Relaxed structures from a DFT study of an O vacancy near the interface of GeO2 on Ge(001)

They can include metastable forms and reference structures, such as a clean host or a free molecule. Learned potentials proposed many of the starting structures, and made any amorphous part.

A periodic cell (Ge124H6O62, charge +2), relaxed in r2SCAN:
192
Lattice="11.3532 0 0 0 11.3532 0 0.4811 -0.3806 28.5721" pbc="T T T"
H 4.325 9.336 0.015
O 4.954 4.864 0.125
O 5.755 0.577 0.538
O 3.145 2.835 0.838
O 8.578 8.243 0.782
H 11.143 5.426 0.97
Ge 7.179 1.377 1.243
Ge 2.018 7.421 1.234
Ge 9.778 9.472 1.3
Ge 1.95 1.648 1.42
Ge 3.848 9.172 1.441
Ge 4.257 4.037 1.518
Ge 10.16 4.361 1.452
Ge 7.45 7.123 1.643
Ge 8.59 11.207 2.615
Ge 0.148 2.76 2.721
Ge 0.2 8.375 2.655
Ge 3.041 11.17 2.688
Ge 5.908 2.779 2.818
Ge 2.917 5.654 2.752
Ge 5.723 8.374 2.832
Ge 8.746 5.587 2.993
Ge 4.478 1.249 4.129
Ge 10.056 1.268 4.058
Ge 1.516 9.873 4.13
Ge 7.178 9.874 4.133
Ge 1.526 4.196 4.163
Ge 10.211 7.031 4.243
Ge 7.257 4.168 4.284
Ge 4.394 6.919 4.253
Ge 3.006 2.724 5.522
Ge 8.702 2.688 5.595
Ge 2.954 8.423 5.581
Ge 8.666 8.455 5.553
Ge 0.101 11.254 5.573
Ge 5.808 5.546 5.695
Ge 0.193 5.581 5.69
Ge 5.845 11.253 5.654
Ge 1.559 1.325 6.949
Ge 7.277 1.307 7.042
Ge 4.389 4.101 7.043
Ge 10.098 4.131 7.019
Ge 7.266 7.021 6.992
Ge 4.397 9.817 7.004
Ge 10.058 9.844 7.02
Ge 1.603 7.001 7.063
Ge 2.969 -0.096 8.401
Ge 0.175 2.721 8.445
Ge 8.665 5.579 8.416
Ge 5.836 8.41 8.445
Ge 8.671 -0.108 8.497
Ge 5.836 2.711 8.466
Ge 3.006 5.556 8.488
Ge 11.489 8.412 8.451
Ge 4.386 1.292 9.841
Ge 7.255 4.173 9.834
Ge 1.581 9.83 9.828
Ge 10.118 1.311 9.878
Ge 1.572 4.13 9.886
Ge 4.444 6.983 9.877
Ge 10.07 6.976 9.854
Ge 7.234 9.822 9.888
Ge 5.769 -0.122 11.297
Ge 11.542 -0.133 11.295
Ge 3.007 2.705 11.321
Ge 8.691 2.781 11.262
Ge 5.846 5.547 11.313
Ge 11.491 5.56 11.294
Ge 3.011 8.429 11.278
Ge 8.658 8.386 11.312
Ge 7.199 1.378 12.583
Ge 1.585 6.995 12.645
Ge 1.624 1.238 12.729
Ge 4.42 4.139 12.736
Ge 10.098 4.152 12.744
Ge 7.233 6.969 12.733
Ge 10.132 9.79 12.688
Ge 4.377 9.828 12.774
Ge 8.622 -0.054 13.913
Ge 11.566 2.679 14.11
Ge 2.965 5.585 14.112
Ge 5.843 2.707 14.169
Ge 8.679 5.596 14.186
Ge 5.777 8.359 14.175
Ge 11.585 8.369 14.152
Ge 2.986 -0.131 14.307
Ge 7.301 9.854 15.339
Ge 10.066 1.23 15.378
Ge 1.621 4.109 15.513
Ge 7.247 4.162 15.567
Ge 4.264 7.013 15.628
Ge 10.176 6.96 15.586
Ge 4.517 1.25 15.675
Ge 1.555 9.755 15.747
Ge 9.156 8.94 16.608
Ge 8.931 2.864 16.789
Ge 10.888 10.761 16.762
Ge 11.35 5.254 16.932
Ge 5.637 5.454 16.919
Ge 6.014 11.112 16.94
Ge 3.32 3.016 16.967
O 10.086 4.081 17.291
Ge 2.945 8.368 17.322
O 4.485 4.242 17.528
H 6.906 0.612 17.838
O 6.355 6.466 18.184
O 8.403 8.81 18.212
O 8.462 2.152 18.334
H 0.572 5.562 18.292
O 10.83 0.137 18.383
O 2.515 2.434 18.425
Ge 4.694 9.701 18.434
O 2.083 7.35 18.562
O 10.666 7.434 19.329
O 3.94 11.068 19.265
O 6.753 3.925 19.542
O 1.125 9.651 19.633
Ge 9.206 8.362 19.7
O 5.52 8.74 19.679
Ge 8.257 3.04 19.825
Ge 6.355 7.206 19.785
Ge 0.952 7.921 19.8
Ge 11.127 10.733 19.929
Ge 2.622 2.922 20.11
O 9.652 4.026 20.172
O 3.846 4.152 20.259
O 1.126 3.71 20.51
O 7.966 7.427 20.473
O 9.758 9.802 20.537
Ge 5.502 4.385 20.71
Ge 4.006 0.182 20.942
O 5.624 6.111 20.943
O 11.642 0.638 20.98
O 2.939 1.546 21.129
O 8.052 1.903 21.125
O 5.649 0.64 21.319
Ge 10.949 3.838 21.334
O 1.232 7.501 21.469
O 3.574 10.139 21.885
Ge 6.591 1.887 22.088
O 5.87 3.484 22.159
O 10.914 5.309 22.243
O 10.58 2.622 22.52
Ge 11.293 1.036 22.648
O 5.782 8.329 22.586
Ge 0.496 6.647 22.823
O 10.212 -0.174 23.233
Ge 4.516 9.426 23.174
O 3.296 3.072 23.63
O 1.33 1.082 23.697
O 7.017 1.53 23.722
O 1.837 6.182 23.845
O 7.824 6.32 23.782
Ge 6.244 7.111 23.802
O 10.569 7.416 23.786
O 4.795 6.082 24.018
H 3.894 3.687 24.073
O 3.328 8.568 24.128
O 5.076 10.794 24.112
Ge 6.6 0.095 24.614
Ge 2.011 2.416 24.605
Ge 3.292 6.875 24.553
O 7.96 10.359 24.569
O 0.771 3.64 24.789
Ge 9.367 6.507 24.761
Ge 9.56 -0.297 24.858
O 6.158 8.228 25.161
H 9.566 1.018 25.61
O 10.339 9.745 25.689
Ge 11.031 4.523 25.842
O 2.733 1.722 26.054
O 8.79 7.461 26.159
O 6.443 0.683 26.257
O 3.135 6.624 26.285
O 1.621 10.387 26.331
O 10.223 3.154 26.65
Ge 7.158 8.008 26.557
O 0.567 7.811 26.846
Ge 11.565 9.511 26.87
Ge 2.639 0.271 27.007
O 0.747 5.164 27.132
Ge 1.737 6.61 27.364
O 6.319 6.693 27.354
O 4.167 10.834 27.384
O 6.928 9.481 27.489
Ge 5.918 10.944 27.499
O 8.04 4.41 27.621
Ge 9.291 3.276 28.13
Ge 6.89 5.454 28.444
O 1.778 0.66 28.487
O 8.563 1.693 28.462
O 10.94 9.915 28.468

A periodic cell (Ge124H6O62, charge +2), relaxed in r2SCAN:
192
Lattice="11.3532 0 0 0 11.3532 0 0.4811 -0.3806 28.5721" pbc="T T T"
O 5.207 4.539 0.056
H 3.923 9.706 0.086
O 1.316 0.854 0.161
O 5.925 0.387 0.371
O 8.607 8.202 0.712
O 3.125 2.788 0.82
H 11.143 5.476 1.05
Ge 7.246 1.282 1.204
Ge 9.785 9.423 1.295
Ge 2.121 7.45 1.369
Ge 4.333 3.942 1.484
Ge 7.433 7.086 1.503
Ge 3.816 9.296 1.545
Ge 1.993 1.646 1.614
Ge 10.221 4.387 1.594
Ge 8.637 11.169 2.617
Ge 3.033 5.605 2.734
Ge 0.197 8.364 2.664
Ge 5.757 8.377 2.749
Ge 5.922 2.671 2.794
Ge 0.192 2.781 2.836
Ge 3.025 11.191 2.899
Ge 8.67 5.601 2.988
Ge 10.058 1.265 4.101
Ge 7.202 9.849 4.136
Ge 4.515 1.251 4.249
Ge 1.6 4.226 4.221
Ge 4.432 6.946 4.24
Ge 1.464 9.849 4.221
Ge 7.229 4.127 4.276
Ge 10.182 7.023 4.254
Ge 3.035 2.744 5.581
Ge 8.688 2.694 5.603
Ge 2.962 8.41 5.591
Ge 8.669 8.458 5.569
Ge 11.425 11.26 5.631
Ge 0.195 5.592 5.687
Ge 5.815 5.55 5.684
Ge 5.883 11.221 5.687
Ge 1.556 1.341 6.986
Ge 10.092 4.142 7.032
Ge 7.263 7.026 7.011
Ge 4.391 9.818 7.034
Ge 7.28 1.317 7.079
Ge 4.393 4.143 7.087
Ge 1.588 7.017 7.088
Ge 10.03 9.855 7.073
Ge 2.966 -0.081 8.41
Ge 8.663 5.595 8.419
Ge 8.655 -0.083 8.528
Ge 0.16 2.743 8.456
Ge 5.835 2.733 8.475
Ge 2.987 5.584 8.506
Ge 5.824 8.415 8.456
Ge 11.481 8.432 8.463
Ge 4.367 1.328 9.861
Ge 10.099 1.346 9.911
Ge 1.548 4.161 9.909
Ge 7.244 4.205 9.855
Ge 4.422 7.009 9.908
Ge 10.054 7.003 9.876
Ge 1.564 9.861 9.852
Ge 7.203 9.852 9.912
Ge 5.742 -0.084 11.303
Ge 11.525 -0.095 11.297
Ge 2.986 2.748 11.32
Ge 8.672 2.824 11.272
Ge 5.82 5.572 11.319
Ge 11.469 5.593 11.302
Ge 8.63 8.419 11.307
Ge 2.989 8.465 11.282
Ge 7.146 1.45 12.6
Ge 1.593 1.296 12.739
Ge 1.557 7.038 12.666
Ge 7.204 7.005 12.744
Ge 10.082 9.848 12.689
Ge 4.377 4.189 12.765
Ge 10.067 4.204 12.768
Ge 4.345 9.87 12.79
Ge 8.58 0.019 13.887
Ge 11.537 2.733 14.102
Ge 2.934 5.643 14.133
Ge 11.526 8.417 14.128
Ge 5.787 2.772 14.195
Ge 8.641 5.649 14.191
Ge 5.748 8.405 14.166
Ge 2.956 -0.074 14.292
Ge 7.261 9.926 15.315
Ge 10.01 1.309 15.371
Ge 1.567 4.172 15.539
Ge 7.194 4.242 15.603
Ge 10.132 7.022 15.6
Ge 4.449 1.309 15.711
Ge 4.244 7.077 15.67
Ge 1.492 9.82 15.702
Ge 9.115 9.025 16.57
Ge 10.854 10.837 16.711
Ge 8.879 2.94 16.78
Ge 5.974 -0.183 16.931
Ge 11.283 5.313 16.938
Ge 3.261 3.095 16.985
Ge 5.587 5.519 16.985
Ge 2.86 8.452 17.266
O 9.998 4.167 17.355
O 4.485 4.25 17.571
H 6.85 0.642 17.873
O 8.298 8.935 18.171
O 10.883 0.264 18.334
O 8.4 2.222 18.349
H 0.498 5.628 18.304
O 6.245 6.337 18.448
Ge 4.586 9.79 18.388
O 2.442 2.705 18.541
O 2.004 7.432 18.538
O 3.846 -0.182 19.27
O 10.552 7.589 19.32
Ge 0.866 7.999 19.747
Ge 9.126 8.578 19.653
O 5.337 8.768 19.659
O 1.107 9.728 19.697
O 6.975 4.081 19.831
Ge 8.405 3.045 19.868
Ge 6.295 7.331 19.869
Ge 11.146 10.868 19.871
Ge 2.729 3.221 20.168
O 9.915 3.845 20.192
O 4.033 4.38 20.365
O 7.886 7.72 20.521
O 9.718 10.018 20.478
Ge 3.966 0.356 20.903
O 0.373 0.78 20.918
O 1.349 4.019 20.889
Ge 5.668 4.449 20.923
O 3.136 1.863 21.207
O 8.167 1.888 21.163
O 5.668 0.568 21.314
O 5.811 6.21 21.271
O 1.111 7.479 21.408
Ge 11.065 3.923 21.493
O 3.262 10.528 21.976
Ge 6.699 1.743 22.076
O 5.882 3.32 22.29
O 10.678 5.387 22.348
O 5.337 8.576 22.324
Ge 11.509 1.067 22.615
O 10.87 2.68 22.719
Ge 11.536 6.836 22.75
Ge 4.16 9.594 23.121
O 10.487 -0.202 23.205
O 7.524 6.895 23.199
Ge 5.763 7.146 23.25
O 10.201 7.89 23.313
H 4.369 2.906 23.543
O 1.6 0.977 23.623
O 7.277 1.09 23.597
O 4.301 6.174 23.571
O 1.354 6.491 24
Ge 8.641 7.925 24.073
O 2.998 8.719 24.07
O 8.239 9.855 24.109
O 5.079 10.716 24.12
O 4.086 2.382 24.314
Ge 2.978 7.001 24.446
Ge 6.742 11.012 24.418
Ge 2.397 2.189 24.559
Ge 9.776 10.783 24.739
O 1.413 3.629 24.857
O 5.772 8.029 24.865
O 10.628 9.498 25.524
H 9.346 0.598 25.589
O 8.409 7.683 25.786
O 6.953 -0.016 26.108
O 3.164 6.659 26.155
O 2.164 1.75 26.334
Ge 6.695 7.711 26.304
Ge 0.969 3.451 26.546
O 1.759 10.17 26.537
O 10.769 2.797 26.91
Ge 11.653 9.247 26.928
O 6.32 6.166 26.964
O 0.631 7.533 27.009
O 4.294 -0.084 27.051
Ge 2.587 0.181 27.235
O 6.302 8.992 27.435
Ge 5.938 10.72 27.405
O 8.354 4.262 27.536
O 1.481 4.778 27.512
Ge 2.025 6.531 27.505
Ge 9.543 3.157 28.235
Ge 7.051 5.231 28.275
O 10.842 9.813 28.357
O 8.711 1.611 28.463

A periodic cell (Ge124H6O62), relaxed in r2SCAN:
192
Lattice="11.3532 0 0 0 11.3532 0 0.4811 -0.3806 28.5721" pbc="T T T"
O 1.473 0.702 0.053
O 5.081 4.662 0.088
H 4.127 9.439 0.127
O 5.847 0.522 0.433
O 3.175 2.737 0.834
O 8.609 8.176 0.766
H 11.189 5.399 1.039
Ge 7.243 1.314 1.246
Ge 2.052 7.411 1.325
Ge 9.762 9.437 1.315
Ge 2.005 1.567 1.496
Ge 4.29 3.954 1.507
Ge 10.206 4.316 1.473
Ge 7.444 7.055 1.565
Ge 3.819 9.174 1.578
Ge 8.595 11.147 2.648
Ge 0.182 2.715 2.729
Ge 2.964 5.591 2.739
Ge 0.199 8.363 2.666
Ge 5.925 2.709 2.809
Ge 5.749 8.31 2.814
Ge 3.046 11.153 2.838
Ge 8.731 5.537 2.96
Ge 10.072 1.235 4.077
Ge 4.517 1.227 4.212
Ge 1.564 4.152 4.178
Ge 10.188 6.999 4.236
Ge 1.488 9.838 4.202
Ge 7.187 9.809 4.163
Ge 7.26 4.125 4.285
Ge 4.412 6.873 4.262
Ge 3.03 2.708 5.55
Ge 8.709 2.664 5.591
Ge 2.965 8.381 5.584
Ge 8.678 8.42 5.567
Ge 11.443 11.238 5.614
Ge 5.824 5.512 5.698
Ge 0.197 5.55 5.658
Ge 5.874 11.207 5.681
Ge 1.564 1.317 6.976
Ge 10.1 4.118 7.025
Ge 7.267 7.001 7.011
Ge 4.394 9.793 7.027
Ge 7.295 1.287 7.065
Ge 4.398 4.093 7.075
Ge 1.596 6.973 7.068
Ge 10.049 9.824 7.056
Ge 2.973 -0.106 8.402
Ge 0.176 2.723 8.447
Ge 8.672 5.568 8.412
Ge 0.143 8.395 8.447
Ge 5.835 8.396 8.45
Ge 8.675 -0.114 8.513
Ge 5.849 2.697 8.466
Ge 3.004 5.552 8.491
Ge 7.258 4.173 9.843
Ge 1.578 9.83 9.837
Ge 4.385 1.294 9.853
Ge 10.117 1.318 9.897
Ge 1.569 4.135 9.903
Ge 4.437 6.982 9.895
Ge 10.068 6.974 9.866
Ge 7.224 9.825 9.906
Ge 0.192 -0.124 11.286
Ge 5.764 -0.111 11.296
Ge 3.011 2.72 11.312
Ge 8.691 2.796 11.259
Ge 5.842 5.548 11.306
Ge 11.489 5.57 11.291
Ge 3.009 8.444 11.27
Ge 8.654 8.394 11.303
Ge 7.175 1.418 12.591
Ge 1.618 1.264 12.729
Ge 1.575 7.023 12.65
Ge 7.226 6.978 12.735
Ge 10.11 9.822 12.687
Ge 4.409 4.163 12.753
Ge 10.09 4.175 12.754
Ge 4.368 9.847 12.783
Ge 8.611 -0.007 13.886
Ge 11.562 2.704 14.087
Ge 2.963 5.63 14.101
Ge 11.56 8.399 14.133
Ge 5.824 2.743 14.184
Ge 8.669 5.62 14.178
Ge 5.773 8.383 14.156
Ge 2.983 -0.097 14.294
Ge 7.293 9.896 15.311
Ge 10.048 1.276 15.372
Ge 1.607 4.154 15.495
Ge 7.242 4.2 15.593
Ge 4.269 7.049 15.647
Ge 10.159 6.993 15.589
Ge 4.486 1.289 15.707
Ge 1.533 9.794 15.723
Ge 9.149 8.996 16.568
Ge 10.884 10.806 16.727
Ge 8.933 2.909 16.791
Ge 6.013 -0.208 16.928
Ge 11.335 5.291 16.91
Ge 5.636 5.499 16.935
Ge 3.299 3.1 16.953
O 10.077 4.124 17.342
Ge 2.921 8.43 17.285
O 4.503 4.271 17.554
H 6.903 0.631 17.843
O 8.352 8.93 18.173
O 10.845 0.222 18.348
O 8.471 2.178 18.347
H 0.572 5.634 18.259
O 6.35 6.425 18.29
Ge 4.658 9.758 18.411
O 2.424 2.72 18.46
O 2.061 7.44 18.572
O 3.897 -0.206 19.241
O 10.616 7.571 19.293
O 6.871 3.976 19.674
Ge 9.168 8.521 19.654
O 5.414 8.749 19.679
O 1.112 9.753 19.675
Ge 6.339 7.268 19.821
Ge 0.909 8.021 19.767
Ge 8.342 3.014 19.863
Ge 11.125 10.86 19.907
Ge 2.651 3.2 20.119
O 9.774 3.934 20.225
O 3.994 4.284 20.365
O 7.938 7.623 20.485
O 9.732 9.951 20.509
O 1.246 4.058 20.703
Ge 3.906 0.376 20.873
O 11.634 0.789 20.945
Ge 5.65 4.434 20.853
O 2.901 1.769 21.077
O 8.1 1.843 21.139
O 5.77 6.174 21.109
O 5.575 0.686 21.308
Ge 11.018 3.97 21.448
O 1.142 7.55 21.439
O 3.223 10.493 21.898
Ge 6.647 1.8 22.111
O 6.024 3.448 22.274
O 10.698 5.466 22.279
O 5.343 8.631 22.484
Ge 11.492 1.12 22.659
O 10.841 2.74 22.668
Ge 11.564 6.874 22.774
Ge 4.098 9.683 23.139
O 10.347 -0.077 23.206
O 7.5 7.038 23.337
O 10.235 7.947 23.32
O 7.221 1.112 23.617
Ge 5.798 7.385 23.624
O 1.51 0.955 23.705
O 3.797 2.552 23.789
O 4.407 6.329 23.876
H 4.148 3.428 23.984
O 1.4 6.522 24.002
O 2.969 8.809 24.114
O 4.996 10.853 24.093
Ge 8.72 8.025 24.158
O 8.201 9.92 24.181
Ge 6.666 -0.307 24.462
Ge 2.947 7.117 24.59
Ge 2.326 2.2 24.683
Ge 9.704 10.952 24.775
O 1.353 3.576 24.929
O 5.917 8.332 25.148
H 9.281 0.772 25.617
O 10.52 9.644 25.562
Ge 11.32 4.407 25.847
O 8.566 7.679 25.859
O 6.879 0.048 26.143
O 2.867 1.406 26.147
O 3.034 6.903 26.306
Ge 6.918 7.816 26.507
O 1.698 10.088 26.48
O 10.582 2.87 26.749
O 6.375 6.273 27.035
Ge 11.549 9.349 26.965
Ge 2.735 -0.01 27.104
O 11.759 7.64 27.125
O 4.329 10.607 27.183
O 1.103 4.958 27.308
Ge 1.756 6.534 27.515
Ge 6.031 10.681 27.508
O 8.209 4.209 27.597
O 6.766 9.083 27.692
Ge 9.519 3.106 28.095
Ge 7.008 5.247 28.342
O 10.741 9.926 28.407
O 8.707 1.562 28.493

A periodic cell (Ge124H6O62, charge +1, net moment 1 μB), relaxed in r2SCAN:
192
Lattice="11.3532 0 0 0 11.3532 0 0.4811 -0.3806 28.5721" pbc="T T T"
O 5.056 4.715 0.092
H 4.192 9.319 0.121
O 5.852 0.494 0.43
O 3.15 2.812 0.81
O 8.623 8.192 0.752
H 11.137 5.407 1.084
Ge 7.222 1.295 1.275
Ge 9.764 9.457 1.319
Ge 1.999 1.6 1.435
Ge 2.053 7.43 1.375
Ge 4.297 3.982 1.518
Ge 10.174 4.335 1.586
Ge 7.444 7.088 1.556
Ge 3.841 9.167 1.578
Ge 0.184 2.698 2.747
Ge 0.18 8.38 2.682
Ge 8.589 11.146 2.665
Ge 5.912 2.712 2.813
Ge 2.966 5.592 2.765
Ge 5.75 8.313 2.838
Ge 3.033 11.165 2.78
Ge 8.684 5.583 3.009
Ge 10.062 1.233 4.092
Ge 4.487 1.233 4.196
Ge 1.555 4.154 4.19
Ge 7.18 9.816 4.181
Ge 1.491 9.858 4.189
Ge 7.236 4.127 4.303
Ge 4.408 6.882 4.283
Ge 10.179 7.02 4.261
Ge 3.018 2.709 5.557
Ge 8.701 2.671 5.598
Ge 2.959 8.4 5.585
Ge 8.668 8.434 5.589
Ge 11.441 11.24 5.618
Ge 5.808 5.512 5.719
Ge 0.185 5.554 5.667
Ge 5.85 11.218 5.675
Ge 1.554 1.321 6.983
Ge 10.09 4.123 7.033
Ge 7.258 7.004 7.022
Ge 4.385 9.802 7.033
Ge 7.279 1.293 7.062
Ge 4.383 4.092 7.086
Ge 1.589 6.983 7.066
Ge 10.047 9.831 7.066
Ge 2.964 -0.1 8.407
Ge 8.663 5.572 8.419
Ge 8.663 -0.106 8.511
Ge 0.166 2.727 8.451
Ge 5.84 2.7 8.471
Ge 2.991 5.559 8.492
Ge 5.826 8.402 8.454
Ge 11.489 8.398 8.452
Ge 7.248 4.176 9.846
Ge 1.571 9.833 9.838
Ge 4.378 1.296 9.856
Ge 10.106 1.323 9.897
Ge 1.56 4.139 9.904
Ge 4.428 6.986 9.895
Ge 10.061 6.977 9.869
Ge 7.218 9.829 9.906
Ge 5.757 -0.11 11.295
Ge 11.536 -0.121 11.282
Ge 3.005 2.725 11.31
Ge 8.682 2.799 11.259
Ge 5.833 5.551 11.305
Ge 11.481 5.572 11.292
Ge 3.001 8.447 11.269
Ge 8.646 8.397 11.302
Ge 7.166 1.42 12.588
Ge 1.57 7.023 12.647
Ge 1.611 1.268 12.723
Ge 7.218 6.98 12.732
Ge 10.104 9.824 12.683
Ge 4.402 4.164 12.753
Ge 10.082 4.177 12.751
Ge 4.362 9.848 12.78
Ge 8.604 -0.005 13.877
Ge 11.557 2.707 14.08
Ge 2.955 5.629 14.098
Ge 11.554 8.399 14.126
Ge 5.819 2.743 14.182
Ge 8.661 5.62 14.174
Ge 5.766 8.384 14.152
Ge 2.978 -0.093 14.286
Ge 7.29 9.897 15.3
Ge 10.043 1.278 15.359
Ge 1.599 4.153 15.492
Ge 7.239 4.198 15.591
Ge 4.266 7.045 15.641
Ge 10.155 6.99 15.58
Ge 4.481 1.288 15.704
Ge 1.53 9.796 15.709
Ge 9.142 8.991 16.554
Ge 10.876 10.802 16.703
Ge 8.936 2.909 16.785
Ge 6.016 -0.206 16.917
Ge 3.293 3.1 16.947
Ge 11.329 5.291 16.906
Ge 5.632 5.495 16.931
O 10.071 4.127 17.349
Ge 2.92 8.433 17.267
O 4.496 4.27 17.551
H 6.904 0.631 17.836
O 8.346 8.922 18.161
O 10.833 0.223 18.322
O 8.479 2.166 18.34
H 0.568 5.649 18.251
O 6.352 6.401 18.297
Ge 4.666 9.747 18.39
O 2.417 2.726 18.455
O 2.057 7.461 18.568
O 3.897 -0.222 19.223
O 10.616 7.581 19.307
Ge 9.159 8.525 19.644
O 6.897 3.967 19.683
O 5.406 8.736 19.67
O 1.102 9.778 19.699
Ge 6.337 7.26 19.817
Ge 0.909 8.043 19.76
Ge 8.36 2.992 19.857
Ge 11.097 10.871 19.883
Ge 2.659 3.192 20.113
O 9.799 3.896 20.232
O 4.022 4.245 20.372
O 7.934 7.626 20.482
O 9.71 9.963 20.497
O 1.275 4.078 20.714
Ge 3.895 0.359 20.849
O 11.568 0.831 20.91
Ge 5.674 4.423 20.857
O 2.863 1.734 21.049
O 8.116 1.815 21.132
O 5.777 6.165 21.116
O 5.557 0.682 21.31
Ge 11.043 3.979 21.443
O 1.161 7.561 21.432
O 3.209 10.481 21.886
Ge 6.656 1.784 22.091
O 6.062 3.439 22.279
O 10.692 5.473 22.271
O 5.329 8.613 22.464
Ge 11.485 1.13 22.623
O 10.941 2.782 22.715
Ge 11.575 6.877 22.747
Ge 4.078 9.655 23.117
O 10.354 -0.061 23.202
O 7.505 7.029 23.305
O 10.259 7.955 23.327
O 1.531 0.927 23.647
O 7.2 1.09 23.609
O 3.709 2.719 23.575
Ge 5.798 7.365 23.592
O 4.413 6.303 23.866
H 4.193 3.458 23.962
O 1.397 6.469 23.979
Ge 8.72 8.024 24.117
O 2.96 8.775 24.11
O 4.967 10.827 24.084
O 8.194 9.915 24.156
Ge 6.64 11.019 24.442
Ge 2.438 2.096 24.583
Ge 2.938 7.076 24.559
Ge 9.668 10.972 24.752
O 5.93 8.32 25.117
O 1.43 3.378 25.206
H 9.206 0.792 25.57
O 10.49 9.7 25.586
O 8.585 7.664 25.817
O 3.161 1.274 25.945
O 6.847 0.031 26.125
O 3.034 6.81 26.277
O 1.688 10.164 26.423
Ge 6.939 7.802 26.468
O 10.556 2.885 26.865
Ge 0.906 3.445 26.904
Ge 2.811 -0.016 27.046
O 6.388 6.261 26.995
Ge 11.55 9.428 26.961
O 11.803 7.723 27.097
O 0.898 5.155 27.325
O 4.337 10.516 27.26
Ge 1.788 6.654 27.543
Ge 6.055 10.644 27.509
O 8.183 4.2 27.609
O 6.807 9.056 27.67
Ge 9.452 3.145 28.231
Ge 6.994 5.277 28.341
O 10.785 9.974 28.434
O 1.949 0.52 28.464
O 8.683 1.572 28.524
